Relaxed structures from a DFT study of the reaction N-H* + N-AlMe2* → (N)2AlMe* + CH4 (later ligand exchange; following N-H* + AlMe3 → N-AlMe2* + CH4; the grafted Al is bonded to one N and one NH2 of the surface) on AlN(10-10), with one NH2 on each top Al and one H on each top N

They can include metastable forms and reference structures, such as a clean host or a free molecule. Learned potentials proposed many of the starting structures, and made any amorphous part.

A slab (Al49C2H41N60), relaxed in r2SCAN+rVV10 with the first 72 atoms held:
152
Lattice="10.556 0 0 -4.6852 8.7729 0 0 0 27.5" pbc="T T F"
H 1.182 0.505 6
H 3.919 1.971 6
H 6.657 3.428 6
H -1.161 4.895 6
H 1.577 6.352 6
H 4.315 7.818 6
H 2.739 0.37 6.476
H 5.476 1.83 6.475
H 8.215 3.294 6.476
H 0.396 4.754 6.476
H 3.135 6.218 6.476
H 5.872 7.679 6.476
N 1.778 0.233 6.77
N 4.515 1.695 6.77
N 7.253 3.156 6.771
N -0.566 4.62 6.77
N 2.173 6.081 6.771
N 4.91 7.544 6.77
H 8.093 1.277 7.665
H 0.274 2.738 7.665
H 3.012 4.201 7.665
H 5.75 5.662 7.665
H -2.068 7.125 7.665
H 0.67 8.586 7.665
Al 1.391 0.721 8.49
Al 4.128 2.183 8.49
Al 6.866 3.645 8.49
Al -0.952 5.107 8.49
Al 1.786 6.569 8.49
Al 4.524 8.031 8.49
N 8.298 0.921 8.607
N 0.48 2.384 8.607
N 3.218 3.846 8.607
N 5.956 5.308 8.607
N -1.863 6.77 8.607
N 0.875 8.232 8.607
N 3.023 0.95 9.423
N 5.761 2.412 9.423
N -2.057 3.875 9.423
N 0.681 5.337 9.423
N 3.418 6.799 9.423
N -4.4 8.261 9.423
Al 6.633 0.752 9.457
Al 9.371 2.214 9.457
Al 1.553 3.676 9.457
Al 4.29 5.138 9.457
Al 7.028 6.6 9.457
Al -0.79 8.062 9.457
Al 0.003 0.001 11.213
N 6.924 0.212 11.232
Al 2.741 1.463 11.213
N -0.894 1.674 11.232
Al 5.479 2.925 11.213
N 1.843 3.136 11.232
Al -2.339 4.387 11.213
N 4.581 4.598 11.232
Al 0.398 5.849 11.213
N -3.237 6.06 11.232
Al 3.136 7.311 11.213
N -0.499 7.522 11.232
Al 5.278 0.001 12.131
N 1.648 0.213 12.116
Al 8.016 1.463 12.131
N 4.386 1.676 12.116
Al 0.198 2.925 12.131
N 7.124 3.138 12.116
Al 2.936 4.387 12.131
N -0.694 4.6 12.116
Al 5.673 5.849 12.131
N 2.043 6.062 12.116
Al -2.145 7.311 12.131
N 4.781 7.524 12.116
Al 1.369 0.732 13.904
N 8.294 0.942 13.917
Al 4.109 2.193 13.902
N 0.475 2.407 13.921
Al 6.847 3.657 13.904
N 3.214 3.867 13.919
Al -0.966 5.122 13.91
N 5.951 5.331 13.921
Al 1.766 6.58 13.911
N -1.866 6.791 13.917
Al 4.497 8.039 13.909
N 0.872 8.253 13.92
Al 6.654 0.726 14.818
N 3.017 0.939 14.796
Al 9.382 2.194 14.818
N 5.757 2.403 14.796
Al 1.566 3.661 14.82
N -2.06 3.871 14.8
Al 4.302 5.122 14.82
N 0.677 5.335 14.822
Al -3.511 6.583 14.818
N 3.406 6.793 14.822
Al -0.774 8.034 14.818
N 6.145 8.253 14.8
Al 10.535 0.024 16.57
N 6.933 0.2 16.61
Al 2.726 1.493 16.565
N 9.643 1.671 16.609
Al 5.459 2.953 16.565
N 1.837 3.147 16.607
Al -2.349 4.419 16.57
N 4.578 4.611 16.608
Al 0.433 5.867 16.622
N -3.221 6.076 16.609
Al 3.099 7.29 16.622
N -0.492 7.51 16.609
N 1.645 0.209 17.4
N 4.404 1.639 17.397
N 7.127 3.137 17.4
N -0.684 4.578 17.43
N 4.792 7.502 17.43
Al 7.998 1.465 17.536
Al 0.206 2.888 17.53
Al 2.941 4.378 17.54
Al 5.7 5.823 17.53
Al -2.135 7.329 17.536
Al 0.602 8.758 17.486
N 2.046 6.054 17.572
H 1.469 0.612 18.334
H 4.182 2.056 18.316
H 6.89 3.507 18.334
H -0.835 4.847 18.403
H 4.651 7.777 18.403
N 0.458 2.276 19.235
N 3.291 3.725 19.201
N 6.071 5.275 19.235
N 8.026 1.176 19.334
N -1.909 7.146 19.335
N 0.889 8.223 19.263
Al 1.81 6.497 19.449
H -0.35 1.765 19.582
H 6.946 5.661 19.579
H 6.14 0.174 19.712
H 2.656 3.166 19.748
H 4.11 3.945 19.746
H -0.026 8.159 19.715
H 8.309 0.363 19.86
H -1.392 6.457 19.86
H 8.029 1.971 19.96
H 0.724 2.913 19.973
H 5.394 5.411 19.974
H -2.572 7.585 19.96
H -0.243 4.839 20.275
H 4.329 7.282 20.275
C 0.617 5.416 20.629
C 3.373 6.887 20.628
H 1.247 4.701 21.171
H 3.617 5.966 21.17
H 0.232 6.101 21.397
H 3.017 7.587 21.397

A slab (Al49C2H41N60), relaxed in r2SCAN+rVV10 with the first 72 atoms held:
152
Lattice="10.556 0 0 -4.6852 8.7729 0 0 0 27.5" pbc="T T F"
H 1.182 0.505 6
H 3.919 1.971 6
H 6.657 3.428 6
H -1.161 4.895 6
H 1.577 6.352 6
H 4.315 7.818 6
H 2.739 0.37 6.476
H 5.476 1.83 6.475
H 8.215 3.294 6.476
H 0.396 4.754 6.476
H 3.135 6.218 6.476
H 5.872 7.679 6.476
N 1.778 0.233 6.77
N 4.515 1.695 6.77
N 7.253 3.156 6.771
N -0.566 4.62 6.77
N 2.173 6.081 6.771
N 4.91 7.544 6.77
H 8.093 1.277 7.665
H 0.274 2.738 7.665
H 3.012 4.201 7.665
H 5.75 5.662 7.665
H -2.068 7.125 7.665
H 0.67 8.586 7.665
Al 1.391 0.721 8.49
Al 4.128 2.183 8.49
Al 6.866 3.645 8.49
Al -0.952 5.107 8.49
Al 1.786 6.569 8.49
Al 4.524 8.031 8.49
N 8.298 0.921 8.607
N 0.48 2.384 8.607
N 3.218 3.846 8.607
N 5.956 5.308 8.607
N -1.863 6.77 8.607
N 0.875 8.232 8.607
N 3.023 0.95 9.423
N 5.761 2.412 9.423
N -2.057 3.875 9.423
N 0.681 5.337 9.423
N 3.418 6.799 9.423
N -4.4 8.261 9.423
Al 6.633 0.752 9.457
Al 9.371 2.214 9.457
Al 1.553 3.676 9.457
Al 4.29 5.138 9.457
Al 7.028 6.6 9.457
Al -0.79 8.062 9.457
Al 0.003 0.001 11.213
N 6.924 0.212 11.232
Al 2.741 1.463 11.213
N -0.894 1.674 11.232
Al 5.479 2.925 11.213
N 1.843 3.136 11.232
Al -2.339 4.387 11.213
N 4.581 4.598 11.232
Al 0.398 5.849 11.213
N -3.237 6.06 11.232
Al 3.136 7.311 11.213
N -0.499 7.522 11.232
Al 5.278 0.001 12.131
N 1.648 0.213 12.116
Al 8.016 1.463 12.131
N 4.386 1.676 12.116
Al 0.198 2.925 12.131
N 7.124 3.138 12.116
Al 2.936 4.387 12.131
N -0.694 4.6 12.116
Al 5.673 5.849 12.131
N 2.043 6.062 12.116
Al -2.145 7.311 12.131
N 4.781 7.524 12.116
Al 1.369 0.731 13.904
N 8.294 0.943 13.916
Al 4.108 2.193 13.901
N 0.476 2.407 13.921
Al 6.846 3.658 13.904
N 3.213 3.868 13.92
Al -0.965 5.122 13.91
N 5.95 5.331 13.921
Al 1.765 6.579 13.912
N -1.866 6.791 13.917
Al 4.496 8.039 13.908
N 0.873 8.253 13.92
Al 6.654 0.726 14.818
N 3.019 0.94 14.796
Al 9.383 2.194 14.815
N 5.755 2.401 14.797
Al 1.567 3.661 14.823
N -2.06 3.871 14.797
Al 4.301 5.122 14.821
N 0.677 5.335 14.826
Al -3.511 6.583 14.817
N 3.405 6.793 14.823
Al -0.773 8.034 14.818
N 6.143 8.252 14.796
Al 10.537 0.025 16.567
N 6.934 0.206 16.613
Al 2.724 1.492 16.566
N 9.643 1.673 16.604
Al 5.456 2.953 16.564
N 1.843 3.15 16.612
Al -2.347 4.418 16.567
N 4.577 4.61 16.61
Al 0.432 5.863 16.628
N -3.219 6.074 16.607
Al 3.099 7.295 16.622
N -0.487 7.509 16.609
N 1.651 0.199 17.386
N 4.398 1.647 17.408
N 7.122 3.141 17.394
N -0.685 4.567 17.436
N 4.792 7.504 17.429
Al 8.003 1.476 17.534
Al 0.213 2.878 17.534
Al 2.941 4.39 17.548
Al 5.702 5.825 17.53
Al -2.132 7.327 17.533
Al 0.6 8.763 17.485
N 2.044 6.063 17.579
H 1.426 0.608 18.31
H 4.161 2.02 18.34
H 6.894 3.51 18.329
H -0.838 4.841 18.408
H 4.653 7.779 18.402
N 0.533 2.225 19.202
N 3.359 3.767 19.221
N 6.092 5.286 19.237
N 8.033 1.241 19.341
N -1.882 7.134 19.329
N 0.909 8.256 19.267
Al 1.834 6.545 19.45
H 4.307 3.931 19.541
H 6.99 5.643 19.552
H 6.18 0.21 19.69
H 0.004 8.205 19.739
H -0.248 1.997 19.802
H 1.31 2.539 19.763
H -1.351 6.447 19.842
H 8.439 0.496 19.886
H 7.961 2.058 19.933
H 2.753 3.877 20.021
H 5.437 5.47 19.985
H -2.545 7.557 19.965
H -0.103 4.756 20.233
H 4.35 7.363 20.256
C 0.671 5.421 20.623
C 3.408 6.939 20.614
H 3.684 6.021 21.145
H 1.298 4.776 21.25
H 0.182 6.101 21.335
H 3.041 7.624 21.391

A slab (Al49C2H41N60), relaxed in r2SCAN+rVV10 with the first 72 atoms held:
152
Lattice="10.556 0 0 -4.6852 8.7729 0 0 0 27.5" pbc="T T F"
H 1.182 0.505 6
H 3.919 1.971 6
H 6.657 3.428 6
H -1.161 4.895 6
H 1.577 6.352 6
H 4.315 7.818 6
H 2.739 0.37 6.476
H 5.476 1.83 6.475
H 8.215 3.294 6.476
H 0.396 4.754 6.476
H 3.135 6.218 6.476
H 5.872 7.679 6.476
N 1.778 0.233 6.77
N 4.515 1.695 6.77
N 7.253 3.156 6.771
N -0.566 4.62 6.77
N 2.173 6.081 6.771
N 4.91 7.544 6.77
H 8.093 1.277 7.665
H 0.274 2.738 7.665
H 3.012 4.201 7.665
H 5.75 5.662 7.665
H -2.068 7.125 7.665
H 0.67 8.586 7.665
Al 1.391 0.721 8.49
Al 4.128 2.183 8.49
Al 6.866 3.645 8.49
Al -0.952 5.107 8.49
Al 1.786 6.569 8.49
Al 4.524 8.031 8.49
N 8.298 0.921 8.607
N 0.48 2.384 8.607
N 3.218 3.846 8.607
N 5.956 5.308 8.607
N -1.863 6.77 8.607
N 0.875 8.232 8.607
N 3.023 0.95 9.423
N 5.761 2.412 9.423
N -2.057 3.875 9.423
N 0.681 5.337 9.423
N 3.418 6.799 9.423
N -4.4 8.261 9.423
Al 6.633 0.752 9.457
Al 9.371 2.214 9.457
Al 1.553 3.676 9.457
Al 4.29 5.138 9.457
Al 7.028 6.6 9.457
Al -0.79 8.062 9.457
Al 0.003 0.001 11.213
N 6.924 0.212 11.232
Al 2.741 1.463 11.213
N -0.894 1.674 11.232
Al 5.479 2.925 11.213
N 1.843 3.136 11.232
Al -2.339 4.387 11.213
N 4.581 4.598 11.232
Al 0.398 5.849 11.213
N -3.237 6.06 11.232
Al 3.136 7.311 11.213
N -0.499 7.522 11.232
Al 5.278 0.001 12.131
N 1.648 0.213 12.116
Al 8.016 1.463 12.131
N 4.386 1.676 12.116
Al 0.198 2.925 12.131
N 7.124 3.138 12.116
Al 2.936 4.387 12.131
N -0.694 4.6 12.116
Al 5.673 5.849 12.131
N 2.043 6.062 12.116
Al -2.145 7.311 12.131
N 4.781 7.524 12.116
Al 1.37 0.731 13.902
N 8.295 0.943 13.917
Al 4.109 2.194 13.902
N 0.479 2.409 13.918
Al 6.845 3.658 13.904
N 3.215 3.869 13.918
Al -0.967 5.121 13.911
N 5.949 5.33 13.921
Al 1.765 6.579 13.912
N -1.866 6.79 13.918
Al 4.497 8.037 13.91
N 0.872 8.253 13.921
Al 6.654 0.729 14.818
N 3.019 0.938 14.796
Al -1.17 2.197 14.812
N 5.755 2.403 14.8
Al 1.57 3.663 14.818
N -2.062 3.87 14.801
Al 4.301 5.123 14.824
N 0.676 5.335 14.825
Al -3.512 6.579 14.819
N 3.401 6.792 14.822
Al -0.773 8.032 14.818
N 6.148 8.25 14.792
Al 10.532 0.02 16.561
N 6.931 0.208 16.612
Al 2.726 1.495 16.562
N -0.894 1.681 16.596
Al 5.458 2.956 16.57
N 1.852 3.153 16.604
Al -2.354 4.407 16.576
N 4.578 4.611 16.612
Al 0.43 5.862 16.626
N -3.222 6.066 16.612
Al 3.102 7.294 16.627
N -0.491 7.51 16.614
N 1.646 0.207 17.391
N 4.397 1.648 17.409
N 7.124 3.116 17.407
N -0.689 4.567 17.435
N 4.797 7.495 17.414
Al 8.033 1.456 17.528
Al 0.224 2.89 17.526
Al 5.695 5.832 17.544
Al -2.141 7.324 17.528
Al 0.603 8.768 17.475
Al 2.942 4.393 17.552
N 2.036 6.064 17.586
H 1.427 0.565 18.331
H 4.158 2.024 18.34
H 4.598 7.878 18.347
H 6.925 3.464 18.355
H -0.82 4.844 18.409
N 8.422 1.015 19.233
N 0.606 2.329 19.226
N 3.383 3.76 19.221
N 6.069 5.283 19.251
N -1.896 7.176 19.337
N 0.832 8.233 19.269
H 1.568 2.472 19.513
H 4.339 3.943 19.511
Al 1.798 6.529 19.46
H 9.373 1.109 19.566
H 6.981 5.584 19.577
H -0.138 8.062 19.588
H 5.901 0.179 19.875
H -1.465 6.426 19.858
H -2.61 7.582 19.93
H 7.85 0.679 19.988
H 0.028 2.62 20.004
H 2.798 3.921 20.029
H 5.421 5.517 19.993
H -0.303 4.899 20.244
H 4.267 7.3 20.278
C 0.595 5.41 20.603
C 3.336 6.884 20.664
H 1.168 4.633 21.12
H 3.588 5.967 21.21
H 0.263 6.092 21.399
H 2.99 7.588 21.434

A slab (Al49C2H41N60), relaxed in r2SCAN+rVV10 with the first 72 atoms held:
152
Lattice="10.556 0 0 -4.6852 8.7729 0 0 0 27.5" pbc="T T F"
H 1.182 0.505 6
H 3.92 1.971 6
H 6.657 3.428 6
H -1.161 4.895 6
H 1.577 6.352 6
H 4.315 7.818 6
H 2.739 0.37 6.476
H 5.476 1.83 6.475
H 8.215 3.294 6.476
H 0.396 4.754 6.476
H 3.135 6.218 6.476
H 5.872 7.679 6.476
N 1.778 0.233 6.77
N 4.515 1.695 6.77
N 7.253 3.156 6.77
N -0.566 4.62 6.77
N 2.173 6.081 6.771
N 4.91 7.544 6.77
H 8.093 1.277 7.665
H 0.274 2.738 7.665
H 3.012 4.201 7.665
H 5.75 5.662 7.665
H -2.068 7.125 7.665
H 0.67 8.586 7.665
Al 1.391 0.721 8.49
Al 4.128 2.183 8.49
Al 6.866 3.645 8.49
Al -0.952 5.107 8.49
Al 1.786 6.569 8.49
Al 4.524 8.031 8.49
N 8.298 0.921 8.608
N 0.48 2.384 8.607
N 3.218 3.846 8.607
N 5.956 5.308 8.607
N -1.863 6.77 8.607
N 0.875 8.232 8.607
N 3.023 0.95 9.423
N 5.761 2.412 9.423
N -2.057 3.875 9.423
N 0.681 5.337 9.423
N 3.418 6.799 9.423
N -4.4 8.261 9.423
Al 6.633 0.752 9.457
Al 9.371 2.214 9.457
Al 1.553 3.676 9.457
Al 4.29 5.138 9.457
Al 7.028 6.6 9.457
Al -0.79 8.062 9.457
Al 0.003 0.001 11.213
N 6.924 0.212 11.232
Al 2.741 1.463 11.213
N -0.894 1.674 11.232
Al 5.479 2.925 11.213
N 1.844 3.136 11.232
Al -2.339 4.387 11.213
N 4.581 4.598 11.232
Al 0.398 5.849 11.213
N -3.237 6.06 11.232
Al 3.136 7.311 11.213
N -0.499 7.522 11.232
Al 5.278 0.001 12.131
N 1.648 0.214 12.116
Al 8.016 1.463 12.131
N 4.386 1.676 12.116
Al 0.198 2.925 12.131
N 7.124 3.138 12.116
Al 2.936 4.387 12.131
N -0.694 4.6 12.116
Al 5.673 5.849 12.131
N 2.043 6.062 12.116
Al -2.145 7.311 12.131
N 4.781 7.524 12.116
Al 1.369 0.731 13.904
N 8.294 0.943 13.916
Al 4.108 2.193 13.902
N 0.477 2.407 13.921
Al 6.846 3.658 13.904
N 3.213 3.868 13.92
Al -0.965 5.122 13.91
N 5.95 5.331 13.922
Al 1.765 6.579 13.913
N -1.866 6.791 13.917
Al 4.496 8.039 13.909
N 0.873 8.253 13.92
Al 6.654 0.726 14.819
N 3.019 0.94 14.796
Al 9.383 2.194 14.815
N 5.756 2.402 14.797
Al 1.567 3.661 14.823
N -2.06 3.871 14.798
Al 4.301 5.122 14.822
N 0.677 5.335 14.826
Al -3.511 6.583 14.818
N 3.405 6.793 14.824
Al -0.773 8.034 14.818
N 6.143 8.252 14.796
Al 10.537 0.025 16.567
N 6.934 0.206 16.613
Al 2.724 1.492 16.566
N 9.643 1.673 16.604
Al 5.456 2.953 16.564
N 1.842 3.151 16.612
Al -2.347 4.418 16.567
N 4.578 4.61 16.61
Al 0.432 5.863 16.628
N -3.22 6.074 16.607
Al 3.099 7.294 16.623
N -0.487 7.509 16.61
N 1.65 0.199 17.386
N 4.398 1.647 17.409
N 7.122 3.141 17.394
N -0.685 4.567 17.436
N 4.792 7.504 17.429
Al 8.004 1.476 17.534
Al 0.213 2.878 17.534
Al 2.941 4.39 17.548
Al 5.702 5.825 17.53
Al -2.132 7.327 17.533
Al 0.6 8.763 17.486
N 2.044 6.062 17.578
H 1.427 0.61 18.31
H 4.16 2.02 18.34
H 6.894 3.511 18.329
H -0.836 4.842 18.408
H 4.654 7.777 18.403
N 0.533 2.227 19.203
N 3.36 3.766 19.221
N 6.092 5.284 19.237
N 8.032 1.24 19.341
N -1.886 7.136 19.329
N 0.911 8.256 19.267
Al 1.832 6.543 19.449
H 4.308 3.929 19.539
H 6.986 5.649 19.556
H 6.189 0.206 19.688
H 0.009 8.209 19.744
H -0.248 2.001 19.803
H 1.307 2.547 19.765
H -1.355 6.452 19.847
H 8.451 0.501 19.885
H 7.96 2.059 19.932
H 2.755 3.883 20.021
H 5.433 5.463 19.982
H -2.544 7.569 19.963
H -0.122 4.771 20.232
H 4.348 7.357 20.254
C 0.667 5.42 20.621
C 3.406 6.935 20.614
H 3.681 6.019 21.148
H 1.287 4.758 21.237
H 0.195 6.103 21.341
H 3.041 7.623 21.389

A slab (Al49CH37N60), relaxed in r2SCAN+rVV10 with the first 72 atoms held:
147
Lattice="10.556 0 0 -4.6852 8.7729 0 0 0 30" pbc="T T F"
H 1.182 0.505 6
H 3.919 1.971 6
H 6.657 3.428 6
H -1.161 4.895 6
H 1.577 6.352 6
H 4.315 7.818 6
H 2.739 0.37 6.476
H 5.476 1.83 6.475
H 8.215 3.294 6.476
H 0.396 4.754 6.475
H 3.135 6.218 6.476
H 5.872 7.679 6.476
N 1.778 0.233 6.77
N 4.515 1.695 6.77
N 7.253 3.156 6.771
N -0.566 4.62 6.77
N 2.173 6.081 6.771
N 4.91 7.544 6.77
H 8.093 1.277 7.665
H 0.274 2.738 7.665
H 3.012 4.201 7.665
H 5.75 5.662 7.665
H -2.068 7.125 7.665
H 0.67 8.586 7.665
Al 1.391 0.721 8.49
Al 4.128 2.183 8.49
Al 6.866 3.645 8.49
Al -0.952 5.107 8.49
Al 1.786 6.569 8.49
Al 4.524 8.031 8.49
N 8.298 0.921 8.607
N 0.48 2.384 8.607
N 3.218 3.846 8.607
N 5.956 5.308 8.607
N -1.863 6.77 8.607
N 0.875 8.232 8.607
N 3.023 0.95 9.423
N 5.761 2.412 9.423
N -2.057 3.875 9.423
N 0.681 5.337 9.423
N 3.418 6.799 9.423
N -4.4 8.261 9.423
Al 6.633 0.752 9.457
Al 9.371 2.214 9.457
Al 1.553 3.676 9.457
Al 4.29 5.138 9.457
Al 7.028 6.6 9.457
Al -0.79 8.062 9.457
Al 0.003 0.001 11.213
N 6.924 0.212 11.232
Al 2.741 1.463 11.213
N -0.894 1.674 11.232
Al 5.479 2.925 11.213
N 1.843 3.136 11.232
Al -2.339 4.387 11.213
N 4.581 4.598 11.232
Al 0.398 5.849 11.213
N -3.237 6.06 11.232
Al 3.136 7.311 11.213
N -0.499 7.522 11.232
Al 5.278 0.001 12.131
N 1.648 0.213 12.116
Al 8.016 1.463 12.131
N 4.386 1.676 12.116
Al 0.198 2.925 12.131
N 7.124 3.138 12.116
Al 2.936 4.387 12.131
N -0.694 4.6 12.116
Al 5.673 5.849 12.131
N 2.043 6.062 12.116
Al -2.145 7.311 12.131
N 4.781 7.524 12.116
Al 1.364 0.727 13.907
N 8.302 0.939 13.914
Al 4.105 2.198 13.905
N 0.482 2.403 13.918
Al 6.836 3.659 13.899
N 3.222 3.874 13.923
Al -0.972 5.113 13.898
N 5.947 5.338 13.933
Al 1.77 6.584 13.905
N -1.864 6.789 13.915
Al 4.497 8.031 13.928
N 0.88 8.262 13.908
Al 6.661 0.734 14.81
N 3.008 0.947 14.802
Al -1.16 2.185 14.814
N 5.749 2.41 14.807
Al 1.579 3.65 14.823
N 8.486 3.855 14.779
Al 4.296 5.132 14.842
N 0.683 5.32 14.774
Al -3.499 6.582 14.836
Al -0.772 8.052 14.791
N 6.151 8.245 14.822
N 3.389 6.796 14.856
Al 8.196 4.4 16.543
Al 0.394 5.851 16.535
N -0.447 7.547 16.548
N 6.953 0.23 16.598
Al 2.717 1.476 16.585
N -0.865 1.652 16.6
Al 5.436 2.978 16.572
N 1.862 3.148 16.62
N 4.561 4.643 16.646
N -3.197 6.077 16.636
Al -4.678 8.762 16.608
Al 3.052 7.287 16.676
N -0.692 4.526 17.334
Al 5.304 0.045 17.444
N 4.386 1.67 17.412
N 7.114 3.121 17.403
N 1.693 0.141 17.478
Al 8.052 1.472 17.508
Al 0.221 2.9 17.523
N 4.763 7.497 17.471
Al 2.898 4.435 17.608
Al 5.717 5.851 17.558
N 1.898 6.08 17.63
Al -2.004 7.262 17.592
H 4.159 2.041 18.346
H 6.942 3.492 18.346
H -0.895 4.957 18.255
H 1.475 0.54 18.402
H 4.611 7.81 18.433
N -1.084 6.689 19.088
N 0.611 2.413 19.244
N 1.108 8.456 19.24
N 8.347 1.081 19.284
N 3.427 3.808 19.255
N 6.169 5.401 19.277
Al 0.816 6.573 19.276
H 6.755 0.005 19.43
H 4.406 3.963 19.477
H 9.321 0.999 19.558
H 1.56 2.582 19.559
H 7.128 5.557 19.568
H 5.173 0.099 19.928
H 7.909 1.662 19.989
H -0.009 2.64 20.009
H -1.515 6.589 20.003
H 2.905 4.075 20.079
H 5.575 5.614 20.068
C 1.345 5.768 20.987
H 1.14 4.698 21.08
H 2.403 5.926 21.218
H 0.776 6.26 21.785

A slab (Al49CH37N60), relaxed in r2SCAN+rVV10 with the first 72 atoms held:
147
Lattice="10.556 0 0 -4.6852 8.7729 0 0 0 30" pbc="T T F"
H 1.182 0.505 6
H 3.919 1.971 6
H 6.657 3.428 6
H -1.161 4.895 6
H 1.577 6.352 6
H 4.315 7.818 6
H 2.739 0.37 6.476
H 5.476 1.83 6.475
H 8.215 3.294 6.476
H 0.396 4.754 6.475
H 3.135 6.218 6.476
H 5.872 7.679 6.476
N 1.778 0.233 6.77
N 4.515 1.695 6.77
N 7.253 3.156 6.771
N -0.566 4.62 6.77
N 2.173 6.081 6.771
N 4.91 7.544 6.77
H 8.093 1.277 7.665
H 0.274 2.738 7.665
H 3.012 4.201 7.665
H 5.75 5.662 7.665
H -2.068 7.125 7.665
H 0.67 8.586 7.665
Al 1.391 0.721 8.49
Al 4.128 2.183 8.49
Al 6.866 3.645 8.49
Al -0.952 5.107 8.49
Al 1.786 6.569 8.49
Al 4.524 8.031 8.49
N 8.298 0.921 8.607
N 0.48 2.384 8.607
N 3.218 3.846 8.607
N 5.956 5.308 8.607
N -1.863 6.77 8.607
N 0.875 8.232 8.607
N 3.023 0.95 9.423
N 5.761 2.412 9.423
N -2.057 3.875 9.423
N 0.681 5.337 9.423
N 3.418 6.799 9.423
N -4.4 8.261 9.423
Al 6.633 0.752 9.457
Al 9.371 2.214 9.457
Al 1.553 3.676 9.457
Al 4.29 5.138 9.457
Al 7.028 6.6 9.457
Al -0.79 8.062 9.457
Al 0.003 0.001 11.213
N 6.924 0.212 11.232
Al 2.741 1.463 11.213
N -0.894 1.674 11.232
Al 5.479 2.925 11.213
N 1.843 3.136 11.232
Al -2.339 4.387 11.213
N 4.581 4.598 11.232
Al 0.398 5.849 11.213
N -3.237 6.06 11.232
Al 3.136 7.311 11.213
N -0.499 7.522 11.232
Al 5.278 0.001 12.131
N 1.648 0.213 12.116
Al 8.016 1.463 12.131
N 4.386 1.676 12.116
Al 0.198 2.925 12.131
N 7.124 3.138 12.116
Al 2.936 4.387 12.131
N -0.694 4.6 12.116
Al 5.673 5.849 12.131
N 2.043 6.062 12.116
Al -2.145 7.311 12.131
N 4.781 7.524 12.116
Al 1.37 0.737 13.906
N 8.298 0.941 13.917
Al 4.107 2.199 13.905
N 0.476 2.415 13.93
Al 6.854 3.66 13.908
N 3.208 3.864 13.923
Al -0.964 5.116 13.926
N 5.953 5.325 13.92
Al 1.757 6.578 13.9
N -1.872 6.783 13.916
Al 4.514 8.038 13.901
N 0.858 8.251 13.909
Al 6.64 0.732 14.783
N 3.017 0.949 14.808
Al 9.389 2.183 14.83
N 5.758 2.412 14.805
Al 1.566 3.671 14.835
N -2.058 3.86 14.825
Al 4.307 5.111 14.824
N 0.681 5.347 14.847
Al 7.036 6.577 14.826
N 3.408 6.775 14.75
Al -0.789 8.033 14.804
N -4.395 8.261 14.793
Al 3.192 7.302 16.521
N 6.89 0.18 16.55
Al 2.709 1.513 16.572
N 9.652 1.656 16.631
Al 5.475 2.96 16.584
N 1.826 3.174 16.642
Al 8.206 4.391 16.607
N 4.57 4.595 16.623
N 7.318 6.04 16.615
N -0.52 7.512 16.595
Al 5.83 8.735 16.601
Al 0.461 5.9 16.656
Al 5.238 0.005 17.414
N 1.661 0.206 17.417
N 4.39 1.665 17.413
N 4.769 7.503 17.401
Al 8.013 1.338 17.49
Al 0.183 2.9 17.544
N 7.161 3.043 17.475
N -0.669 4.601 17.456
Al 5.639 5.896 17.542
Al -2.163 7.29 17.513
Al 2.931 4.432 17.585
N 2.108 6.171 17.594
H 4.21 2.064 18.345
H 1.455 0.551 18.361
H 6.952 3.486 18.384
H -0.824 4.892 18.423
N 8.062 0.349 19.169
N 3.174 3.664 19.246
N 5.969 5.168 19.218
Al 2.433 7.294 19.157
N 0.741 8.189 19.219
H 9.026 0.032 19.271
N 0.329 2.353 19.299
N -1.893 6.876 19.297
H -0.066 7.568 19.415
H 2.514 2.931 19.486
H 5.252 4.53 19.548
H -2.318 6.007 19.605
H -0.404 1.78 19.693
H 5.392 0.154 19.916
H 7.817 0.847 20.025
H 0.571 3.033 20.009
H 6.163 5.805 19.98
H -2.185 7.572 19.975
H 3.271 4.243 20.069
H 3.932 6.117 20.945
C 2.923 6.533 20.896
H 2.225 5.753 21.218
H 2.874 7.323 21.655
